Relaxed structures: Fd-3m HfW2(110) on Pnma La2TiO5(001)

2 cells of HfW2(110) on 2 of La2TiO5(001), with [001] along [010]; the film is strained by +3.7% and +2.9% in the plane and −2.1% along its normal. The learned potential PET-MAD placed the film on the substrate, for up to three pairs of terminations. DFT then relaxed up to 6 Å on each side of the interface, with the rest of the substrate held and the rest of the film rigid, and the same atoms of each slab alone.

The interface (20 Hf, 32 La, 80 O, 16 Ti and 40 W atoms), relaxed in r2SCAN+rVV10:
188
Lattice="7.8388 0 0 0 10.9959 0 0 0 48" pbc="T T F"
O 2.942 2.511 6.616
O 6.861 2.511 6.616
La 0.976 3.834 6.84
La 4.895 3.834 6.84
O 2.947 8.784 7.183
O 6.867 8.784 7.183
O 2.945 5.235 7.479
O 6.864 5.235 7.479
Ti 0.974 8.959 7.611
Ti 4.893 8.959 7.611
O 0.979 10.551 8.318
O 4.898 10.551 8.318
La 2.939 1.129 8.52
La 6.858 1.129 8.52
O 0.978 2.503 8.746
O 4.897 2.503 8.746
O 0.983 7.912 9.046
O 4.902 7.912 9.046
La 2.944 6.413 9.347
La 6.863 6.413 9.347
O 0.984 5.174 10.133
O 4.904 5.174 10.133
O 2.937 2.94 10.434
O 6.856 2.94 10.434
Ti 0.994 3.421 10.417
Ti 4.913 3.421 10.417
O 2.939 10.926 10.684
O 6.859 10.926 10.684
La 0.98 9.537 11.108
La 4.899 9.537 11.108
O 2.94 8.006 11.422
O 6.86 8.006 11.422
O 0.98 3.003 12.206
O 4.899 3.003 12.206
La 2.939 1.494 12.511
La 6.859 1.494 12.511
O 0.98 0.092 12.979
O 4.899 0.092 12.979
O 0.98 8.112 13.232
O 4.899 8.112 13.232
Ti 2.939 7.625 13.27
Ti 6.859 7.625 13.27
O 2.939 5.906 13.749
O 6.859 5.906 13.749
La 0.98 4.445 14.257
La 4.899 4.445 14.257
O 2.939 3.089 14.419
O 6.859 3.089 14.419
O 2.939 8.587 14.9
O 6.859 8.587 14.9
La 0.98 9.943 15.063
La 4.899 9.943 15.063
O 2.939 0.408 15.57
O 6.859 0.408 15.57
Ti 2.939 2.127 16.049
Ti 6.859 2.127 16.049
O 0.98 2.614 16.087
O 4.899 2.614 16.087
O 0.98 5.59 16.341
O 4.899 5.59 16.341
La 2.939 6.992 16.808
La 6.859 6.992 16.808
O 0.98 8.501 17.114
O 4.899 8.501 17.114
O 2.939 2.495 17.895
O 6.859 2.495 17.895
La 0.98 4.004 18.2
La 4.899 4.004 18.2
O 2.939 5.406 18.668
O 6.859 5.406 18.668
O 2.939 8.382 18.921
O 6.859 8.382 18.921
Ti 0.98 8.868 18.959
Ti 4.899 8.868 18.959
O 0.98 10.588 19.438
O 4.899 10.588 19.438
La 2.939 1.053 19.946
La 6.859 1.053 19.946
O 0.98 2.409 20.108
O 4.899 2.409 20.108
O 0.98 7.906 20.589
O 4.899 7.906 20.589
La 2.939 6.551 20.752
La 6.859 6.551 20.752
O 0.98 5.09 21.259
O 4.899 5.09 21.259
Ti 0.98 3.371 21.738
Ti 4.899 3.371 21.738
O 2.939 2.884 21.776
O 6.859 2.884 21.776
O 2.939 10.904 22.03
O 6.859 10.904 22.03
La 0.98 9.502 22.497
La 4.899 9.502 22.497
O 2.939 7.993 22.803
O 6.859 7.993 22.803
O 4.948 3.041 23.612
O 0.941 3.086 23.6
La 6.875 1.502 23.877
La 2.94 1.463 23.965
O 4.965 0.124 24.295
O 0.908 0.076 24.358
O 0.962 7.195 24.52
Ti 3.04 7.56 24.623
Ti 6.965 7.551 24.603
O 4.877 8.078 24.623
La 0.981 4.624 25.388
O 3.182 5.885 25.411
O 6.666 5.939 25.43
O 2.868 3.153 25.64
La 5.008 4.211 25.823
O 2.689 8.781 25.908
O 7.046 8.898 25.91
O 6.966 2.946 26.146
O 2.992 0.65 26.417
La 4.729 10.01 26.35
La 1.02 10.317 26.709
Ti 2.661 2.294 27.336
O 1.759 4.155 27.677
O 0.882 1.555 27.755
La 3.076 6.377 27.81
La 6.86 7.432 27.816
O 6.232 0.364 27.867
O 4.54 2.672 27.859
Ti 6.801 2.165 27.969
O 5.393 5.5 28.023
O 4.655 8.303 28.126
O 1.314 8.177 28.377
W 1.245 4.197 29.627
W 1.2 1.208 29.762
Hf 4.186 2.624 29.899
Hf 6.067 5.241 29.934
Hf 6.231 10.863 29.895
W 1.159 6.741 30.037
W 1.153 9.513 29.965
Hf 4.19 8.285 30.095
W 7.15 2.601 30.904
W 3.128 5.388 31.102
W 7.086 8.133 31.145
W 3.156 10.908 31.084
W 5.157 1.262 32.39
Hf 2.163 2.641 32.398
W 5.128 3.982 32.411
Hf 0.215 5.331 32.432
W 5.128 6.738 32.435
Hf 0.246 10.915 32.437
Hf 2.157 8.17 32.465
W 5.152 9.536 32.458
W 7.095 2.637 33.675
W 3.159 5.378 33.721
W 3.158 10.902 33.715
W 7.085 8.127 33.756
W 1.207 1.266 35.022
Hf 4.147 2.641 35.024
W 1.205 4.014 35.023
Hf 6.105 5.39 35.023
W 1.207 6.764 35.022
Hf 4.147 8.139 35.024
W 1.205 9.512 35.023
Hf 6.105 10.888 35.023
W 7.085 2.64 36.331
W 3.165 5.39 36.331
W 7.085 8.138 36.331
W 3.165 10.888 36.331
W 5.127 1.266 37.628
W 5.128 4.014 37.627
W 5.127 6.764 37.628
W 5.128 9.512 37.627
Hf 2.178 2.641 37.688
Hf 0.236 5.388 37.687
Hf 2.178 8.139 37.688
Hf 0.236 10.886 37.687
W 7.067 2.641 38.975
W 3.188 5.39 38.977
W 7.067 8.139 38.975
W 3.188 10.888 38.977
Hf 4.156 2.64 40.198
Hf 6.099 5.393 40.197
Hf 4.156 8.138 40.198
Hf 6.099 10.891 40.197
W 1.208 1.26 40.338
W 1.204 4.01 40.339
W 1.208 6.758 40.338
W 1.204 9.508 40.339
W 7.046 2.637 41.399
W 3.21 5.388 41.398
W 7.046 8.135 41.399
W 3.21 10.886 41.398

The strained slab of Fd-3m HfW2(110) alone (20 Hf and 40 W atoms), relaxed in r2SCAN+rVV10:
60
Lattice="7.8388 0 0 0 10.9959 0 0 0 25.6" pbc="T T F"
Hf 6.189 0.04 7.142
W 1.225 1.414 7.082
Hf 4.1 2.788 7.143
W 1.224 4.163 7.082
Hf 6.189 5.537 7.142
W 1.225 6.912 7.082
Hf 4.1 8.286 7.143
W 1.224 9.661 7.082
W 3.14 0.039 8.201
W 7.148 2.788 8.201
W 3.14 5.537 8.201
W 7.148 8.286 8.201
Hf 0.281 0.039 9.536
W 5.144 1.414 9.521
Hf 2.168 2.788 9.536
W 5.144 4.163 9.521
Hf 0.281 5.537 9.536
W 5.144 6.912 9.521
Hf 2.168 8.286 9.536
W 5.144 9.661 9.521
W 3.191 0.039 10.847
W 7.097 2.788 10.846
W 3.191 5.537 10.847
W 7.097 8.286 10.846
Hf 6.123 0.04 12.137
W 1.225 1.413 12.136
Hf 4.165 2.789 12.138
W 1.224 4.162 12.137
Hf 6.123 5.538 12.137
W 1.225 6.911 12.136
Hf 4.165 8.287 12.138
W 1.224 9.66 12.137
W 3.184 0.04 13.445
W 7.103 2.787 13.445
W 3.184 5.538 13.445
W 7.103 8.285 13.445
W 5.146 1.413 14.742
W 5.146 4.162 14.741
W 5.146 6.911 14.742
W 5.146 9.659 14.741
Hf 0.254 0.038 14.801
Hf 2.197 2.788 14.801
Hf 0.254 5.536 14.801
Hf 2.197 8.286 14.801
W 3.206 0.04 16.091
W 7.086 2.789 16.089
W 3.206 5.537 16.091
W 7.086 8.287 16.089
Hf 6.118 0.043 17.31
Hf 4.175 2.787 17.312
Hf 6.118 5.541 17.31
Hf 4.175 8.285 17.312
W 1.227 1.408 17.451
W 1.222 4.158 17.453
W 1.227 6.906 17.451
W 1.222 9.656 17.453
W 3.229 0.038 18.512
W 7.065 2.785 18.513
W 3.229 5.536 18.512
W 7.065 8.283 18.513

The interface (20 Hf, 32 La, 80 O, 16 Ti and 40 W atoms), relaxed in r2SCAN+rVV10:
188
Lattice="7.8388 0 0 0 10.9959 0 0 0 50.4" pbc="T T F"
O 2.942 2.511 7.666
O 6.861 2.511 7.666
La 0.976 3.834 7.891
La 4.895 3.834 7.891
O 2.947 8.784 8.234
O 6.867 8.784 8.234
O 2.945 5.235 8.53
O 6.864 5.235 8.53
Ti 0.974 8.959 8.661
Ti 4.893 8.959 8.661
O 0.979 10.551 9.368
O 4.898 10.551 9.368
La 2.939 1.129 9.571
La 6.858 1.129 9.571
O 0.978 2.503 9.797
O 4.897 2.503 9.797
O 0.983 7.912 10.096
O 4.902 7.912 10.096
La 2.944 6.413 10.398
La 6.863 6.413 10.398
O 0.984 5.174 11.184
O 4.904 5.174 11.184
O 2.937 2.94 11.484
O 6.856 2.94 11.484
Ti 0.994 3.421 11.468
Ti 4.913 3.421 11.468
O 2.939 10.926 11.735
O 6.859 10.926 11.735
La 0.98 9.537 12.158
La 4.899 9.537 12.158
O 2.94 8.006 12.473
O 6.86 8.006 12.473
O 0.98 3.003 13.256
O 4.899 3.003 13.256
La 2.939 1.494 13.562
La 6.859 1.494 13.562
O 0.98 0.092 14.029
O 4.899 0.092 14.029
Ti 2.939 7.625 14.321
Ti 6.859 7.625 14.321
O 0.98 8.112 14.282
O 4.899 8.112 14.282
O 2.939 5.906 14.8
O 6.859 5.906 14.8
La 0.98 4.445 15.307
La 4.899 4.445 15.307
O 2.939 3.089 15.47
O 6.859 3.089 15.47
O 2.939 8.587 15.951
O 6.859 8.587 15.951
La 0.98 9.943 16.113
La 4.899 9.943 16.113
O 2.939 0.408 16.621
O 6.859 0.408 16.621
Ti 2.939 2.127 17.1
Ti 6.859 2.127 17.1
O 0.98 2.614 17.138
O 4.899 2.614 17.138
O 0.98 5.59 17.391
O 4.899 5.59 17.391
La 2.939 6.992 17.859
La 6.859 6.992 17.859
O 0.98 8.501 18.164
O 4.899 8.501 18.164
O 2.939 2.495 18.945
O 6.859 2.495 18.945
La 0.98 4.004 19.251
La 4.899 4.004 19.251
O 2.939 5.406 19.718
O 6.859 5.406 19.718
O 2.939 8.382 19.971
O 6.859 8.382 19.971
Ti 0.98 8.868 20.01
Ti 4.899 8.868 20.01
O 0.98 10.588 20.489
O 4.899 10.588 20.489
La 2.939 1.053 20.996
La 6.859 1.053 20.996
O 0.98 2.409 21.159
O 4.899 2.409 21.159
O 0.98 7.906 21.64
O 4.899 7.906 21.64
La 2.939 6.551 21.802
La 6.859 6.551 21.802
O 0.98 5.09 22.31
O 4.899 5.09 22.31
O 2.939 2.884 22.827
O 6.859 2.884 22.827
Ti 0.98 3.371 22.789
Ti 4.899 3.371 22.789
O 2.939 10.904 23.08
O 6.859 10.904 23.08
La 0.98 9.502 23.548
La 4.899 9.502 23.548
O 2.939 7.993 23.853
O 6.859 7.993 23.853
O 0.991 2.992 24.633
O 4.89 3.02 24.686
La 2.959 1.49 24.988
La 6.851 1.465 25.037
O 4.841 0.107 25.327
O 1.063 0.036 25.387
O 0.989 7.108 25.512
Ti 6.988 7.473 25.586
Ti 3.071 7.528 25.698
O 4.881 8.087 25.675
O 6.591 5.835 26.325
La 1.015 4.666 26.364
O 3.216 5.878 26.472
O 7.144 8.738 26.907
O 7.009 3.113 27.041
La 4.882 4.212 26.97
O 2.717 8.625 27.131
O 2.763 3.083 27.283
O 6.798 0.526 27.362
La 4.944 9.953 27.44
La 1.045 10.288 27.604
O 3.096 0.458 28.012
Ti 6.822 1.963 28.538
O 0.903 5.343 28.564
La 6.869 6.932 28.588
Ti 2.942 2.04 28.899
O 4.95 2.546 28.873
La 2.992 6.839 29.048
O 0.867 2.095 29.12
O 5.014 5.516 29.069
O 4.96 8.262 29.133
O 1.056 8.386 29.788
W 0.075 4.208 30.049
W 7.326 9.77 30.206
W 5.347 2.786 30.936
W 5.434 5.543 31.142
Hf 0.491 1.457 31.212
W 5.281 8.351 31.16
W 5.389 0.192 31.287
Hf 2.293 9.691 31.351
Hf 2.413 4.242 31.517
Hf 0.383 7.016 31.491
W 3.405 1.483 32.329
W 3.468 6.967 32.41
W 7.307 4.201 32.499
W 7.265 9.748 32.611
W 1.471 0.126 33.83
Hf 6.308 1.493 33.801
W 1.429 2.84 33.847
Hf 4.393 4.234 33.813
Hf 4.354 9.742 33.826
W 1.444 5.611 33.893
Hf 6.281 6.984 33.852
W 1.446 8.368 33.857
W 3.415 1.496 35.102
W 7.296 4.239 35.125
W 3.406 6.988 35.119
W 7.317 9.748 35.169
W 5.358 0.119 36.433
Hf 0.46 1.494 36.435
W 5.357 2.868 36.434
Hf 2.417 4.243 36.434
W 5.358 5.617 36.433
Hf 0.46 6.992 36.435
W 5.357 8.366 36.434
Hf 2.417 9.741 36.434
W 3.408 1.493 37.743
W 7.328 4.242 37.702
W 3.408 6.991 37.743
W 7.328 9.74 37.702
W 1.463 0.133 39.041
Hf 6.293 1.493 39.05
W 1.464 2.852 39.039
W 1.463 5.631 39.041
Hf 6.293 6.991 39.05
W 1.464 8.35 39.039
Hf 4.384 4.241 39.098
Hf 4.384 9.739 39.098
W 7.331 4.243 40.284
W 7.331 9.741 40.284
W 3.387 1.495 40.498
W 3.387 6.992 40.498
Hf 0.342 1.493 41.519
Hf 2.306 4.245 41.514
Hf 0.342 6.991 41.519
Hf 2.306 9.742 41.514
W 5.355 0.148 41.611
W 5.354 2.838 41.606
W 5.355 5.646 41.611
W 5.354 8.336 41.606
W 7.26 4.244 42.702
W 7.26 9.742 42.702

The strained slab of Fd-3m HfW2(110) alone (20 Hf and 40 W atoms), relaxed in r2SCAN+rVV10:
60
Lattice="7.8388 0 0 0 10.9959 0 0 0 25.6" pbc="T T F"
W 7.362 4.292 6.503
W 7.362 9.79 6.503
W 5.434 0.185 7.619
W 5.434 2.901 7.62
W 5.434 5.683 7.619
W 5.434 8.399 7.62
Hf 0.416 1.543 7.723
Hf 2.406 4.292 7.742
Hf 0.416 7.041 7.723
Hf 2.406 9.79 7.742
W 3.557 1.543 8.831
W 3.557 7.041 8.831
W 7.368 4.292 8.933
W 7.368 9.79 8.933
W 1.529 0.172 10.203
Hf 6.39 1.543 10.212
W 1.529 2.914 10.203
Hf 4.472 4.292 10.173
W 1.529 5.67 10.203
Hf 6.39 7.041 10.212
W 1.529 8.412 10.203
Hf 4.472 9.79 10.173
W 3.493 1.543 11.485
W 7.404 4.292 11.523
W 3.493 7.041 11.485
W 7.404 9.79 11.523
W 5.446 0.168 12.802
Hf 0.547 1.543 12.804
W 5.444 2.917 12.803
Hf 2.505 4.292 12.803
W 5.446 5.666 12.802
Hf 0.547 7.041 12.804
W 5.444 8.415 12.803
Hf 2.505 9.79 12.803
W 3.495 1.542 14.112
W 7.416 4.291 14.072
W 3.495 7.04 14.112
W 7.416 9.789 14.072
W 1.55 0.182 15.41
Hf 6.381 1.542 15.419
W 1.551 2.901 15.408
W 1.55 5.68 15.41
Hf 6.381 7.04 15.419
W 1.551 8.399 15.408
Hf 4.472 4.29 15.468
Hf 4.472 9.788 15.468
W 7.418 4.292 16.654
W 7.418 9.79 16.654
W 3.474 1.544 16.867
W 3.474 7.042 16.867
Hf 0.429 1.542 17.888
Hf 2.393 4.294 17.884
Hf 0.429 7.04 17.888
Hf 2.393 9.792 17.884
W 5.442 0.197 17.981
W 5.441 2.887 17.976
W 5.442 5.695 17.981
W 5.441 8.385 17.976
W 7.347 4.293 19.071
W 7.347 9.791 19.071

The interface (20 Hf, 32 La, 80 O, 16 Ti and 40 W atoms), relaxed in r2SCAN+rVV10:
188
Lattice="7.8388 0 0 0 10.9959 0 0 0 48" pbc="T T F"
O 2.942 2.511 6.717
O 6.861 2.511 6.717
La 0.976 3.834 6.941
La 4.895 3.834 6.941
O 2.947 8.784 7.284
O 6.867 8.784 7.284
O 2.945 5.235 7.58
O 6.864 5.235 7.58
Ti 0.974 8.959 7.712
Ti 4.893 8.959 7.712
O 0.979 10.551 8.419
O 4.898 10.551 8.419
La 2.939 1.129 8.621
La 6.858 1.129 8.621
O 0.978 2.503 8.847
O 4.897 2.503 8.847
O 0.983 7.912 9.147
O 4.902 7.912 9.147
La 2.944 6.413 9.448
La 6.863 6.413 9.448
O 0.984 5.174 10.234
O 4.904 5.174 10.234
O 2.937 2.94 10.535
O 6.856 2.94 10.535
Ti 0.994 3.421 10.518
Ti 4.913 3.421 10.518
O 2.939 10.926 10.785
O 6.859 10.926 10.785
La 0.98 9.537 11.209
La 4.899 9.537 11.209
O 2.94 8.006 11.523
O 6.86 8.006 11.523
O 0.98 3.003 12.307
O 4.899 3.003 12.307
La 2.939 1.494 12.612
La 6.859 1.494 12.612
O 0.98 0.092 13.08
O 4.899 0.092 13.08
O 0.98 8.112 13.333
O 4.899 8.112 13.333
Ti 2.939 7.625 13.371
Ti 6.859 7.625 13.371
O 2.939 5.906 13.85
O 6.859 5.906 13.85
La 0.98 4.445 14.358
La 4.899 4.445 14.358
O 2.939 3.089 14.52
O 6.859 3.089 14.52
O 2.939 8.587 15.002
O 6.859 8.587 15.002
La 0.98 9.943 15.164
La 4.899 9.943 15.164
O 2.939 0.408 15.671
O 6.859 0.408 15.671
Ti 2.939 2.127 16.15
Ti 6.859 2.127 16.15
O 0.98 2.614 16.189
O 4.899 2.614 16.189
O 0.98 5.59 16.442
O 4.899 5.59 16.442
La 2.939 6.992 16.909
La 6.859 6.992 16.909
O 0.98 8.501 17.215
O 4.899 8.501 17.215
O 2.939 2.495 17.996
O 6.859 2.495 17.996
La 0.98 4.004 18.301
La 4.899 4.004 18.301
O 2.939 5.406 18.769
O 6.859 5.406 18.769
O 2.939 8.382 19.022
O 6.859 8.382 19.022
Ti 0.98 8.868 19.061
Ti 4.899 8.868 19.061
O 0.98 10.588 19.539
O 4.899 10.588 19.539
La 2.939 1.053 20.047
La 6.859 1.053 20.047
O 0.98 2.409 20.209
O 4.899 2.409 20.209
O 0.98 7.906 20.691
O 4.899 7.906 20.691
La 2.939 6.551 20.853
La 6.859 6.551 20.853
O 0.98 5.09 21.36
O 4.899 5.09 21.36
Ti 0.98 3.371 21.839
Ti 4.899 3.371 21.839
O 2.939 2.884 21.878
O 6.859 2.884 21.878
O 2.939 10.904 22.131
O 6.859 10.904 22.131
La 0.98 9.502 22.598
La 4.899 9.502 22.598
O 2.939 7.993 22.904
O 6.859 7.993 22.904
O 0.976 3.011 23.73
O 4.886 3.056 23.713
La 2.971 1.461 24.074
La 6.814 1.458 24.068
O 0.986 0.157 24.278
O 4.882 0.026 24.471
O 4.891 7.089 24.539
Ti 2.868 7.526 24.725
Ti 6.727 7.486 24.668
O 1.021 8.1 24.702
O 2.641 5.877 25.484
O 7.097 5.894 25.499
La 4.862 4.72 25.554
La 0.937 4.198 25.851
O 6.593 8.709 26.002
O 6.588 3.168 26.182
O 3.22 8.615 26.159
O 3.131 3.191 26.306
La 0.992 9.969 26.283
O 7.03 0.517 26.597
O 2.745 0.519 26.681
La 4.909 10.235 26.884
Ti 6.889 2.004 27.618
Ti 2.842 2.011 27.724
O 4.895 1.655 27.841
O 0.913 2.52 27.776
O 4.864 5.77 27.806
La 6.936 7.001 27.834
O 0.876 5.261 28.005
La 2.674 6.77 27.968
O 1.002 8.442 28.041
O 5.735 8.839 28.745
W 0.921 3.933 29.624
W 4.925 1.191 29.753
W 4.937 5.954 29.835
W 0.985 9.097 29.859
Hf 5.792 9.12 30.734
W 2.88 2.3 30.881
Hf 7.784 0.914 31.01
W 2.891 5.018 30.997
W 2.881 10.583 30.969
Hf 5.888 3.605 31.07
W 2.881 7.745 31.104
Hf 7.826 6.371 31.162
W 0.921 3.631 32.247
W 4.857 0.873 32.289
W 4.878 6.404 32.33
W 0.926 9.172 32.349
Hf 1.928 0.908 33.574
W 6.823 2.263 33.618
Hf 3.87 3.628 33.614
W 6.816 5.012 33.644
Hf 1.926 6.391 33.637
W 6.822 7.775 33.63
Hf 3.886 9.162 33.574
W 6.814 10.523 33.601
W 4.859 0.898 34.907
W 0.939 3.649 34.908
W 4.859 6.396 34.907
W 0.939 9.146 34.908
Hf 7.798 0.9 36.215
W 2.9 2.273 36.214
Hf 5.841 3.649 36.216
W 2.899 5.022 36.215
Hf 7.798 6.398 36.215
W 2.9 7.771 36.214
Hf 5.841 9.147 36.216
W 2.899 10.52 36.215
W 4.865 0.9 37.506
W 0.938 3.649 37.508
W 4.865 6.398 37.506
W 0.938 9.147 37.508
Hf 1.958 0.899 38.826
W 6.822 2.274 38.844
Hf 3.847 3.647 38.826
W 6.822 5.023 38.844
Hf 1.958 6.397 38.826
W 6.822 7.772 38.844
Hf 3.847 9.145 38.826
W 6.822 10.521 38.844
W 4.871 0.9 40.206
W 0.942 3.65 40.212
W 4.871 6.398 40.206
W 0.942 9.148 40.212
Hf 0.026 0.903 41.217
Hf 5.786 3.651 41.216
Hf 0.026 6.401 41.217
Hf 5.786 9.149 41.216
W 2.904 2.275 41.265
W 2.904 5.029 41.265
W 2.904 7.772 41.265
W 2.904 10.527 41.265

The strained slab of Fd-3m HfW2(110) alone (20 Hf and 40 W atoms), relaxed in r2SCAN+rVV10:
60
Lattice="7.8388 0 0 0 10.9959 0 0 0 25.6" pbc="T T F"
W 4.87 1.079 7.11
W 0.919 3.83 7.11
W 4.87 6.577 7.11
W 0.919 9.328 7.11
W 2.894 2.455 8.197
W 2.894 5.204 8.197
W 2.894 7.953 8.197
W 2.894 10.702 8.196
Hf 7.778 1.08 8.329
Hf 5.849 3.83 8.329
Hf 7.778 6.578 8.33
Hf 5.849 9.328 8.329
W 4.858 1.081 9.533
W 0.93 3.829 9.533
W 4.858 6.578 9.533
W 0.93 9.328 9.533
Hf 1.926 1.081 10.841
Hf 3.863 3.83 10.841
Hf 1.926 6.579 10.841
Hf 3.863 9.328 10.841
W 6.814 2.455 10.891
W 6.814 5.204 10.891
W 6.814 7.953 10.891
W 6.814 10.702 10.891
W 4.854 1.08 12.155
W 0.934 3.83 12.156
W 4.854 6.578 12.155
W 0.934 9.328 12.156
Hf 7.793 1.081 13.463
W 2.895 2.455 13.462
Hf 5.836 3.83 13.464
W 2.894 5.204 13.463
Hf 7.793 6.579 13.463
W 2.895 7.953 13.462
Hf 5.836 9.328 13.464
W 2.894 10.702 13.463
W 4.861 1.081 14.754
W 0.932 3.83 14.756
W 4.861 6.579 14.754
W 0.932 9.328 14.756
Hf 1.954 1.08 16.074
W 6.817 2.456 16.092
Hf 3.842 3.829 16.074
W 6.817 5.205 16.092
Hf 1.954 6.578 16.074
W 6.817 7.954 16.092
Hf 3.842 9.327 16.074
W 6.817 10.703 16.092
W 4.865 1.082 17.454
W 0.937 3.831 17.46
W 4.865 6.58 17.454
W 0.937 9.329 17.46
Hf 0.021 1.085 18.465
W 2.899 2.456 18.513
Hf 5.781 3.832 18.464
W 2.899 5.21 18.513
Hf 0.021 6.583 18.465
W 2.899 7.954 18.513
Hf 5.781 9.33 18.464
W 2.899 10.708 18.513
